Relaxed point defects in ZrGeTe4 (Cmc21)

Each is one defect in a periodic cell, named by the atoms that it adds and removes. Nearby atoms may have rearranged, and its site needn't be the most stable one. Unless it was free, the lattice is the bulk crystal's, which may come from another functional.

Te in place of one Ge atom (Ge7Te33Zr8, charge -4), loosely relaxed in r2SCAN+rVV10:
48
Lattice="6.0108 8.0971 0 4.0072 0 11.0777 10.0181 -8.0971 0" pbc="T T T"
Te 10.019 -3.55 1.925
Te 14.027 1.687 1.947
Te 1.975 1.498 1.999
Te 10.003 1.685 2.012
Te 5.947 1.778 1.983
Ge 6.008 -3.666 2.148
Ge 14.016 -3.698 2.134
Ge 8.013 4.324 2.104
Te 3.966 -1.999 2.518
Te 6.056 6.072 2.529
Te 12.289 -1.658 2.792
Te 7.743 -1.628 2.782
Te 13.948 -4.447 4.731
Te 10.007 -4.308 4.683
Te 12.084 3.647 4.727
Te 8.022 3.663 4.737
Te 6.111 -0.354 4.84
Te 13.948 -0.377 4.865
Te 10.052 -0.227 5.035
Te 8.007 7.822 5.24
Zr 15.94 -2.456 5.585
Zr 10.102 5.663 5.568
Zr 8.053 -2.274 5.731
Zr 11.98 -2.277 5.737
Ge 6.024 3.656 7.633
Ge 10.07 3.688 7.648
Te 8.02 6.46 7.612
Ge 12.047 -4.354 7.682
Ge 14.055 3.765 7.705
Te 5.93 -1.85 7.781
Te 14.078 -1.764 7.799
Te 9.997 -1.894 7.898
Te 14.044 -6.185 7.976
Te 8.033 1.87 7.995
Te 12.041 1.923 8.017
Te 16.041 1.946 7.986
Te 16.023 -3.674 10.215
Te 9.973 4.459 10.229
Te 12.029 -3.66 10.266
Te 14.012 4.443 10.284
Te 6.045 0.194 10.619
Te 10.033 0.276 10.593
Te 14.02 0.224 10.738
Te 18.009 0.206 10.689
Zr 14.042 -5.754 11.006
Zr 8.006 2.398 11.039
Zr 11.988 2.426 11.046
Zr 16.019 2.444 11.05

Te in place of one Ge atom (Ge7Te33Zr8, charge -6), loosely relaxed in r2SCAN+rVV10:
48
Lattice="6.0108 8.0971 0 4.0072 0 11.0777 10.0181 -8.0971 0" pbc="T T T"
Te 10.031 -3.546 1.898
Te 1.962 1.554 1.965
Te 10.012 1.673 2.011
Te 5.936 1.775 2.007
Te 13.997 1.802 1.997
Ge 14.023 -3.696 2.141
Ge 7.995 4.325 2.103
Ge 6.003 -3.705 2.154
Te 6.055 6.098 2.524
Te 3.947 -1.999 2.561
Te 7.732 -1.654 2.794
Te 12.294 -1.645 2.776
Te 13.986 -4.393 4.748
Te 10.02 -4.288 4.686
Te 7.997 3.637 4.726
Te 13.956 -0.341 4.847
Te 12.036 3.68 4.751
Te 6.1 -0.367 4.857
Te 8.058 7.813 5.007
Te 10.043 -0.224 5.068
Zr 16.043 -2.361 5.604
Zr 9.985 5.722 5.625
Zr 8.036 -2.294 5.74
Zr 11.998 -2.269 5.734
Ge 6.051 3.712 7.635
Ge 12.069 -4.357 7.674
Ge 10.048 3.713 7.671
Ge 14.048 3.737 7.7
Te 5.92 -1.829 7.802
Te 14.088 -1.757 7.799
Te 7.962 6.135 7.757
Te 9.992 -1.909 7.895
Te 14.036 -6.191 7.978
Te 8.034 1.897 8.006
Te 12.047 1.919 8.031
Te 16.056 1.933 7.967
Te 16.038 -3.695 10.232
Te 12.02 -3.635 10.262
Te 9.992 4.437 10.264
Te 14.021 4.405 10.289
Te 18.054 0.265 10.461
Te 6.036 0.179 10.633
Te 10.033 0.268 10.581
Te 14.041 0.2 10.743
Zr 14.005 -5.772 11.001
Zr 7.992 2.402 11.047
Zr 16.074 2.408 11.045
Zr 11.987 2.402 11.061

Te in place of one Ge atom (Ge7Te33Zr8, charge +1, atomic moments summing to 0.6 μB), relaxed in r2SCAN+rVV10:
48
Lattice="6.0108 8.0971 0 4.0072 0 11.0777 10.0181 -8.0971 0" pbc="T T T"
Zr 3.981 2.471 0.005
Te 11.947 -6.49 2.044
Te 10.021 -3.543 1.974
Te 9.977 1.572 2.047
Te 13.967 1.629 1.967
Ge 5.939 -3.763 2.124
Te 5.963 1.596 2.061
Ge 8.036 4.339 2.131
Ge 4.077 4.401 2.158
Te 3.997 -1.984 2.533
Te 6.093 6.111 2.54
Te 7.841 -1.874 2.581
Te 12.352 -1.72 2.705
Te 14.041 -4.501 4.722
Te 10.053 -4.418 4.687
Te 8.04 3.582 4.721
Te 12.052 3.596 4.711
Te 14.043 -0.34 5.125
Te 5.992 -0.265 5.211
Te 10.028 -0.265 5.233
Te 8.022 7.802 5.235
Zr 16.054 -2.486 5.573
Zr 8.008 -2.437 5.575
Zr 12.1 -2.426 5.617
Zr 10.031 5.609 5.563
Ge 12.054 -4.412 7.634
Te 6.03 -1.596 7.613
Te 10.05 -1.595 7.623
Te 8.059 6.467 7.625
Te 14.114 -1.617 7.662
Ge 6.021 3.674 7.651
Ge 10.031 3.684 7.675
Ge 14.018 3.708 7.656
Te 16.023 1.946 7.949
Te 14.029 -6.178 7.983
Te 12.034 1.936 8.025
Te 8.024 1.934 8.052
Te 11.949 -3.617 10.2
Te 15.977 -3.615 10.232
Te 13.968 4.485 10.236
Te 9.974 4.487 10.253
Te 17.978 0.257 10.647
Te 13.993 0.246 10.709
Te 5.986 0.287 10.711
Te 9.971 0.3 10.708
Zr 13.957 -5.688 10.992
Zr 15.986 2.439 11.028
Zr 12.004 2.434 11.071

Te in place of one Ge atom (Ge7Te33Zr8, charge -1, atomic moments summing to 0.6 μB), loosely relaxed in r2SCAN+rVV10:
48
Lattice="6.0108 8.0971 0 4.0072 0 11.0777 10.0181 -8.0971 0" pbc="T T T"
Te 10.02 -3.457 1.86
Te 1.953 1.559 2.014
Te 5.949 1.714 2.002
Te 14.033 1.703 1.98
Te 9.997 1.597 2.073
Ge 8.014 4.328 2.126
Ge 4.046 4.395 2.136
Ge 5.967 -3.681 2.151
Te 3.948 -1.997 2.531
Te 6.07 6.098 2.533
Te 12.309 -1.735 2.723
Te 7.678 -1.648 2.757
Te 10.012 -4.312 4.61
Te 14.02 -4.51 4.704
Te 8.032 3.605 4.731
Te 12.045 3.581 4.705
Te 6.077 -0.401 4.889
Te 14.014 -0.378 5
Te 10.025 -0.254 5.3
Te 8.029 7.817 5.259
Zr 16.03 -2.482 5.569
Zr 12.087 -2.425 5.633
Zr 10.076 5.634 5.577
Zr 7.944 -2.4 5.667
Ge 12.06 -4.435 7.635
Ge 6.026 3.664 7.624
Te 8.035 6.458 7.629
Te 14.103 -1.685 7.684
Te 10.051 -1.593 7.68
Ge 10.053 3.69 7.673
Ge 14.01 3.719 7.696
Te 5.934 -1.842 7.753
Te 14.049 -6.2 7.973
Te 8.006 1.902 8.03
Te 12.048 1.931 8.041
Te 16.032 1.934 7.985
Te 11.999 -3.632 10.204
Te 16.013 -3.613 10.198
Te 9.985 4.463 10.249
Te 13.993 4.467 10.269
Te 6.023 0.24 10.66
Te 14.017 0.249 10.749
Te 9.991 0.28 10.72
Te 18.026 0.274 10.693
Zr 14.051 -5.701 11.001
Zr 7.976 2.447 11.055
Zr 11.993 2.439 11.075
Zr 16.023 2.456 11.058

Te in place of one Ge atom (Ge7Te33Zr8, charge -7, atomic moments summing to 0.6 μB), loosely relaxed in r2SCAN+rVV10:
48
Lattice="6.0108 8.0971 0 4.0072 0 11.0777 10.0181 -8.0971 0" pbc="T T T"
Zr 12.094 2.405 0.015
Te 10.022 -3.513 1.865
Te 1.974 1.638 1.944
Te 9.998 1.649 2.037
Te 5.921 1.828 2.029
Ge 14.037 -3.711 2.118
Te 14.052 1.879 2.056
Ge 7.991 4.33 2.098
Ge 6.006 -3.71 2.163
Te 3.954 -1.991 2.549
Te 6.052 6.106 2.526
Te 7.755 -1.684 2.795
Te 12.256 -1.683 2.762
Te 13.988 -4.402 4.727
Te 8.008 3.648 4.717
Te 10.019 -4.304 4.795
Te 6.103 -0.364 4.847
Te 13.962 -0.314 4.825
Te 12.025 3.681 4.765
Te 8.032 7.797 4.933
Te 10.043 -0.237 5.108
Zr 16.033 -2.351 5.593
Zr 9.981 5.741 5.619
Zr 12.002 -2.283 5.731
Zr 8.039 -2.313 5.76
Ge 12.067 -4.374 7.644
Ge 6.057 3.718 7.604
Ge 10.041 3.726 7.665
Ge 14.056 3.722 7.709
Te 5.92 -1.843 7.814
Te 14.08 -1.792 7.789
Te 7.963 6.118 7.751
Te 10.001 -1.929 7.904
Te 14.039 -6.197 7.962
Te 8.032 1.896 7.989
Te 12.047 1.914 8.035
Te 16.063 1.921 8.001
Te 16.036 -3.706 10.2
Te 12.021 -3.642 10.247
Te 9.995 4.439 10.26
Te 14.028 4.388 10.309
Te 10.029 0.269 10.55
Te 18.028 0.276 10.47
Te 6.025 0.165 10.662
Te 14.045 0.219 10.746
Zr 13.995 -5.76 10.992
Zr 7.994 2.395 11.031
Zr 11.973 2.398 11.069

Te in place of one Ge atom (Ge15Te65Zr16, charge +2), relaxed in r2SCAN+rVV10:
96
Lattice="8.0144 0 -11.0777 -8.0144 0 -11.0777 0 16.1942 0" pbc="T T T"
Te -0.004 4.459 -20.058
Te -0.003 9.721 -20.068
Te -0.001 14.238 -19.632
Te 0.008 3.589 -17.351
Te -2.004 11.694 -17.449
Te 2.004 11.693 -17.449
Te -0.004 7.815 -16.926
Te -2.006 15.886 -16.931
Te 1.999 15.888 -16.931
Zr -2.037 5.656 -16.567
Zr 2.033 5.656 -16.568
Zr -4.006 13.721 -16.591
Zr -0.001 13.717 -16.594
Zr 4.001 13.721 -16.591
Te -4.025 6.488 -14.557
Te 4.031 6.489 -14.557
Ge -2.028 3.706 -14.487
Ge 2.025 3.705 -14.488
Te 0 6.474 -14.531
Ge -4.006 11.781 -14.489
Ge 0.002 11.781 -14.495
Ge 4.008 11.782 -14.489
Te -1.999 14.558 -14.527
Te 2.003 14.56 -14.527
Te -0.003 1.961 -14.156
Te -4.003 1.94 -14.114
Te 4.001 1.941 -14.116
Te -2.002 10.04 -14.093
Te 2.004 10.04 -14.094
Te -6.006 4.469 -11.94
Te -2.01 4.494 -11.916
Te 2.006 4.495 -11.917
Te 5.997 4.47 -11.939
Te -4.012 12.581 -11.907
Te 0 12.587 -11.913
Te 4.01 12.583 -11.907
Te -6.008 0.256 -11.45
Te -2 0.277 -11.434
Te 1.998 0.277 -11.438
Te 6.001 0.255 -11.449
Te -4.001 8.398 -11.404
Te 0 8.397 -11.392
Te 4.001 8.398 -11.403
Zr -3.997 2.447 -11.09
Zr 3.987 2.447 -11.092
Zr -0.003 2.456 -11.086
Zr -6.016 10.561 -11.056
Zr -2.002 10.568 -11.056
Zr 1.998 10.568 -11.057
Zr 6.011 10.561 -11.056
Te -6.009 1.592 -9.042
Te -1.993 1.609 -9.023
Te 1.982 1.606 -9.025
Te 5.994 1.591 -9.042
Ge -0.005 4.384 -8.981
Te -4.016 9.713 -8.988
Te -0.002 9.732 -8.988
Te 4.007 9.716 -8.988
Ge -6.012 12.503 -8.952
Ge -2.006 12.506 -8.95
Ge 1.998 12.507 -8.951
Ge 6.006 12.503 -8.952
Ge -3.927 4.355 -8.947
Ge 3.918 4.354 -8.949
Te -1.983 6.141 -8.566
Te 1.978 6.138 -8.565
Te 4.007 14.245 -8.55
Te -5.859 6.224 -8.485
Te 5.855 6.224 -8.486
Te -4.01 14.245 -8.55
Te -0.003 14.245 -8.549
Te -4.014 3.593 -6.362
Te 0.001 3.599 -6.393
Te 4.018 3.597 -6.365
Te -2.006 11.701 -6.37
Te 2.003 11.702 -6.37
Te -3.981 7.836 -5.887
Te -0.006 7.824 -5.862
Te 3.976 7.838 -5.885
Te -2.009 15.891 -5.848
Te 2.001 15.891 -5.846
Zr -1.99 5.635 -5.538
Zr 1.983 5.636 -5.537
Zr -0.003 13.723 -5.513
Ge -1.998 3.668 -3.462
Ge 1.997 3.666 -3.463
Te 0.001 6.456 -3.476
Ge 0.001 11.78 -3.418
Te -2.004 14.558 -3.447
Te 2.007 14.557 -3.445
Te -0.002 1.914 -3.082
Te -2.002 10.04 -3.017
Te 2.004 10.039 -3.018
Te -0.002 12.577 -0.833
Te 0 8.377 -0.312
Zr -0.005 2.412 -0.09
